Relaxed structures from a DFT study of cyclo[C(CH2CH)CH(O)CHCHCHCH] adsorbed on Ru(10-11)

They can include metastable forms and reference structures, such as a clean host or a free molecule. Learned potentials proposed many of the starting structures, and made any amorphous part.

A slab (C8H8ORu56), relaxed in rev-vdW-DF2 with the first 28 atoms held:
73
Lattice="9.7555 0 0 -4.8777 9.4871 0 0 0 22.5" pbc="T T F"
Ru 3.493 0 6
Ru 8.371 1.355 6
Ru 3.493 2.711 6
Ru -1.385 4.066 6
Ru 3.493 5.421 6
Ru -1.385 6.777 6
Ru 3.493 8.132 6
Ru 0.866 0 6.343
Ru 5.743 1.355 6.343
Ru 0.866 2.711 6.343
Ru 5.744 4.066 6.343
Ru 0.866 5.421 6.343
Ru 5.744 6.777 6.343
Ru 0.866 8.132 6.343
Ru 7.241 0 8.058
Ru 2.363 1.355 8.058
Ru 7.241 2.711 8.058
Ru 2.363 4.066 8.058
Ru -2.515 5.421 8.058
Ru 2.363 6.777 8.058
Ru -2.515 8.132 8.058
Ru 4.614 0 8.401
Ru -0.264 1.355 8.401
Ru 4.614 2.711 8.401
Ru -0.264 4.066 8.401
Ru 4.614 5.421 8.401
Ru -0.264 6.777 8.401
Ru 4.614 8.132 8.401
Ru 1.223 0.007 10.142
Ru 1.227 2.722 10.143
Ru 6.095 4.063 10.145
Ru 6.107 6.769 10.143
Ru 6.116 1.364 10.153
Ru 1.216 5.426 10.151
Ru 1.229 8.148 10.156
Ru 8.387 0.002 10.49
Ru 3.458 1.36 10.472
Ru 8.357 2.709 10.502
Ru 3.468 4.066 10.483
Ru -1.411 5.433 10.492
Ru 3.48 6.801 10.501
Ru -1.417 8.133 10.48
Ru 5.021 0.017 12.103
Ru 5.025 2.707 12.105
Ru 0.146 4.104 12.137
Ru 5.022 5.392 12.123
Ru 0.17 6.79 12.133
Ru 0.097 1.374 12.157
Ru 4.984 8.114 12.156
Ru 2.384 2.758 12.432
Ru 2.359 5.421 12.417
Ru -2.495 6.748 12.434
Ru 2.431 0.001 12.481
Ru 7.264 4.13 12.521
Ru 2.353 8.104 12.51
Ru 7.204 1.365 12.619
C 7.664 2.812 14.037
O 2.809 9.414 14.058
C -0.051 1.306 14.285
C 4.934 8.257 14.289
C 1.402 1.304 14.385
C -3.373 8.331 14.427
C 2.166 0.102 14.604
H -0.095 3.429 14.639
C 9.008 0.002 14.665
H 1.89 2.258 14.67
H 6.812 2.975 14.727
H 4.496 7.332 14.684
H -2.834 7.421 14.745
C -0.779 2.559 14.768
H 3.158 0.157 15.054
H 8.805 0.007 15.762
H -0.962 2.476 15.861

A slab (C8H8ORu56), relaxed in rev-vdW-DF2 with the first 28 atoms held:
73
Lattice="9.7555 0 0 -4.8777 9.4871 0 0 0 22.5" pbc="T T F"
Ru 3.493 0 6
Ru 8.371 1.355 6
Ru 3.493 2.711 6
Ru -1.385 4.066 6
Ru 3.493 5.421 6
Ru -1.385 6.777 6
Ru 3.493 8.132 6
Ru 0.866 0 6.343
Ru 5.743 1.355 6.343
Ru 0.866 2.711 6.343
Ru 5.744 4.066 6.343
Ru 0.866 5.421 6.343
Ru 5.744 6.777 6.343
Ru 0.866 8.132 6.343
Ru 7.241 0 8.058
Ru 2.363 1.355 8.058
Ru 7.241 2.711 8.058
Ru 2.363 4.066 8.058
Ru -2.515 5.421 8.058
Ru 2.363 6.777 8.058
Ru -2.515 8.132 8.058
Ru 4.614 0 8.401
Ru -0.264 1.355 8.401
Ru 4.614 2.711 8.401
Ru -0.264 4.066 8.401
Ru 4.614 5.421 8.401
Ru -0.264 6.777 8.401
Ru 4.614 8.132 8.401
Ru 6.066 1.365 10.098
Ru 6.103 4.061 10.14
Ru 1.215 5.438 10.145
Ru 1.228 8.155 10.137
Ru -3.648 9.484 10.127
Ru 1.228 2.708 10.156
Ru 6.107 6.781 10.154
Ru 8.352 0.025 10.508
Ru 3.467 1.363 10.484
Ru 8.356 2.717 10.519
Ru 3.447 4.073 10.473
Ru -1.366 5.416 10.502
Ru 3.463 6.792 10.471
Ru -1.397 8.115 10.504
Ru 5.035 0.042 12.135
Ru 5.056 2.703 12.13
Ru 4.993 5.421 12.111
Ru 5.031 8.125 12.128
Ru 0.099 1.353 12.21
Ru 0.124 4.05 12.188
Ru 0.091 6.806 12.197
Ru 2.353 0.008 12.409
Ru 2.405 2.668 12.447
Ru 2.371 8.161 12.417
Ru 7.239 1.359 12.537
Ru 7.194 4.059 12.478
Ru 2.429 5.44 12.451
Ru -2.549 6.828 12.502
C 8.788 1.569 13.955
O -2.209 5.426 14.024
C -0.224 4.041 14.309
C 1.23 4.043 14.304
C -0.091 6.585 14.326
C 1.349 6.506 14.447
H 8.767 0.631 14.542
C 2.018 5.243 14.534
H 1.714 3.081 14.586
C -0.905 5.353 14.674
H -0.529 7.509 14.722
H 1.893 7.403 14.781
C -0.886 2.78 14.873
H 2.985 5.162 15.036
H 7.851 3.04 15.22
H -0.332 2.486 15.791
H -1.145 5.356 15.763

A slab (C8H8ORu56), relaxed in rev-vdW-DF2 with the first 28 atoms held:
73
Lattice="9.7555 0 0 -4.8777 9.4871 0 0 0 22.5" pbc="T T F"
Ru 3.493 0 6
Ru 8.371 1.355 6
Ru 3.493 2.711 6
Ru -1.385 4.066 6
Ru 3.493 5.421 6
Ru -1.385 6.777 6
Ru 3.493 8.132 6
Ru 0.866 0 6.343
Ru 5.743 1.355 6.343
Ru 0.866 2.711 6.343
Ru 5.744 4.066 6.343
Ru 0.866 5.421 6.343
Ru 5.744 6.777 6.343
Ru 0.866 8.132 6.343
Ru 7.241 0 8.058
Ru 2.363 1.355 8.058
Ru 7.241 2.711 8.058
Ru 2.363 4.066 8.058
Ru -2.515 5.421 8.058
Ru 2.363 6.777 8.058
Ru -2.515 8.132 8.058
Ru 4.614 0 8.401
Ru -0.264 1.355 8.401
Ru 4.614 2.711 8.401
Ru -0.264 4.066 8.401
Ru 4.614 5.421 8.401
Ru -0.264 6.777 8.401
Ru 4.614 8.132 8.401
Ru 6.09 1.362 10.135
Ru 1.208 2.73 10.149
Ru 1.214 5.427 10.101
Ru 1.219 8.138 10.095
Ru 6.087 4.078 10.166
Ru 6.11 6.781 10.193
Ru -3.641 9.476 10.151
Ru 3.461 1.359 10.48
Ru 8.35 2.725 10.479
Ru 3.47 4.085 10.53
Ru -1.41 5.426 10.48
Ru 3.486 6.778 10.515
Ru -1.387 8.107 10.452
Ru 3.496 9.48 10.487
Ru 0.132 1.37 12.148
Ru 5.011 2.688 12.148
Ru 0.137 4.107 12.131
Ru 0.14 6.785 12.11
Ru 0.158 9.474 12.115
Ru 5.022 5.441 12.216
Ru 5.028 8.156 12.177
Ru 2.418 0.077 12.442
Ru 7.214 1.376 12.395
Ru 7.265 4.015 12.427
Ru 2.362 2.714 12.458
Ru 2.32 5.432 12.499
Ru -2.411 6.795 12.498
Ru 2.33 8.169 12.498
C 1.256 1.058 13.839
C 5.014 5.688 14.348
C 5.082 8.229 14.325
H 1.645 1.999 14.357
C 3.557 5.708 14.356
O -2.657 6.889 14.423
C 2.859 6.985 14.446
C 3.617 8.213 14.356
H 3.054 4.836 14.799
H 5.453 4.779 14.785
C 5.744 6.939 14.825
H 3.139 9.118 14.756
C 0.86 0.019 14.893
H 1.914 7.006 14.994
H -3.111 9.212 15.455
H 0.176 0.486 15.632
H 5.751 6.953 15.944

A slab (C8H8ORu56), relaxed in rev-vdW-DF2 with the first 28 atoms held:
73
Lattice="9.7555 0 0 -4.8777 9.4871 0 0 0 22.5" pbc="T T F"
Ru 3.493 0 6
Ru 8.371 1.355 6
Ru 3.493 2.711 6
Ru -1.385 4.066 6
Ru 3.493 5.421 6
Ru -1.385 6.777 6
Ru 3.493 8.132 6
Ru 0.866 0 6.343
Ru 5.743 1.355 6.343
Ru 0.866 2.711 6.343
Ru 5.744 4.066 6.343
Ru 0.866 5.421 6.343
Ru 5.744 6.777 6.343
Ru 0.866 8.132 6.343
Ru 7.241 0 8.058
Ru 2.363 1.355 8.058
Ru 7.241 2.711 8.058
Ru 2.363 4.066 8.058
Ru -2.515 5.421 8.058
Ru 2.363 6.777 8.058
Ru -2.515 8.132 8.058
Ru 4.614 0 8.401
Ru -0.264 1.355 8.401
Ru 4.614 2.711 8.401
Ru -0.264 4.066 8.401
Ru 4.614 5.421 8.401
Ru -0.264 6.777 8.401
Ru 4.614 8.132 8.401
Ru 1.218 2.714 10.137
Ru 6.1 4.075 10.149
Ru 1.234 5.42 10.134
Ru 6.08 6.791 10.105
Ru -3.653 9.483 10.118
Ru 6.121 1.363 10.198
Ru 1.248 8.14 10.156
Ru 3.488 1.364 10.465
Ru 8.35 2.714 10.483
Ru 3.479 4.065 10.493
Ru -1.41 5.43 10.495
Ru 3.484 6.777 10.479
Ru -1.391 8.129 10.491
Ru 3.472 9.477 10.466
Ru 0.124 1.358 12.131
Ru 0.146 4.058 12.134
Ru 5.061 5.476 12.134
Ru 0.112 6.757 12.144
Ru 5.056 8.12 12.132
Ru 5.005 2.755 12.191
Ru 0.127 9.449 12.172
Ru 2.302 0.012 12.43
Ru 2.315 2.738 12.436
Ru 7.256 4.101 12.406
Ru 2.365 5.443 12.415
Ru 2.398 8.072 12.482
Ru 7.308 1.414 12.607
Ru -2.472 6.807 12.583
C 3.837 0.604 14.025
C -0.84 6.818 13.953
C 3.916 2.072 14.08
O 2.561 9.345 14.092
C 0.099 9.231 14.306
H 2.849 0.177 14.393
C 5.191 2.687 14.354
C 6.384 1.858 14.524
H 3.017 2.605 14.487
H -0.984 5.87 14.505
C 6.262 0.372 14.816
H 5.191 3.697 14.774
C -0.252 7.862 14.889
H 7.186 2.331 15.107
H 0.678 7.419 15.295
H -0.918 8.011 15.769
H 6.416 0.117 15.887

A slab (C8H8ORu56), relaxed in rev-vdW-DF2 with the first 28 atoms held:
73
Lattice="9.7555 0 0 -4.8777 9.4871 0 0 0 22.5" pbc="T T F"
Ru 3.493 0 6
Ru 8.371 1.355 6
Ru 3.493 2.711 6
Ru -1.385 4.066 6
Ru 3.493 5.421 6
Ru -1.385 6.777 6
Ru 3.493 8.132 6
Ru 0.866 0 6.343
Ru 5.743 1.355 6.343
Ru 0.866 2.711 6.343
Ru 5.744 4.066 6.343
Ru 0.866 5.421 6.343
Ru 5.744 6.777 6.343
Ru 0.866 8.132 6.343
Ru 7.241 0 8.058
Ru 2.363 1.355 8.058
Ru 7.241 2.711 8.058
Ru 2.363 4.066 8.058
Ru -2.515 5.421 8.058
Ru 2.363 6.777 8.058
Ru -2.515 8.132 8.058
Ru 4.614 0 8.401
Ru -0.264 1.355 8.401
Ru 4.614 2.711 8.401
Ru -0.264 4.066 8.401
Ru 4.614 5.421 8.401
Ru -0.264 6.777 8.401
Ru 4.614 8.132 8.401
Ru 1.222 0.017 10.144
Ru 6.107 1.373 10.13
Ru 6.106 4.065 10.143
Ru 6.105 6.787 10.146
Ru 1.222 2.718 10.162
Ru 1.235 5.428 10.159
Ru 1.226 8.132 10.154
Ru 3.488 6.802 10.45
Ru 8.344 0.025 10.497
Ru 3.478 1.342 10.454
Ru -1.391 2.722 10.508
Ru 3.467 4.066 10.469
Ru -1.4 5.422 10.487
Ru -1.407 8.131 10.489
Ru 5.048 0.01 12.128
Ru 5.025 2.693 12.112
Ru 4.977 5.458 12.114
Ru 4.998 8.132 12.123
Ru 0.161 1.382 12.194
Ru 0.111 4.065 12.215
Ru 0.175 6.788 12.16
Ru 2.369 0.012 12.409
Ru -2.536 6.862 12.449
Ru 2.364 8.111 12.419
Ru 7.238 1.31 12.528
Ru 2.419 2.675 12.482
Ru 2.414 5.427 12.507
Ru 7.162 4.099 12.55
O 8.853 1.51 13.948
C 2.539 4.045 14.042
C -0.46 5.17 14.133
C -1.885 5.515 14.189
C 0.015 3.813 14.344
H 0.236 5.979 14.426
H -2.123 6.588 14.46
C 7.317 3.176 14.585
H 3.509 4.109 14.568
C 6.911 4.535 14.639
C -1.003 2.741 14.725
H 6.594 2.428 14.933
C 1.395 3.683 14.98
H 5.928 4.846 14.999
H 1.53 2.643 15.335
H -0.802 2.423 15.772
H 1.446 4.315 15.896
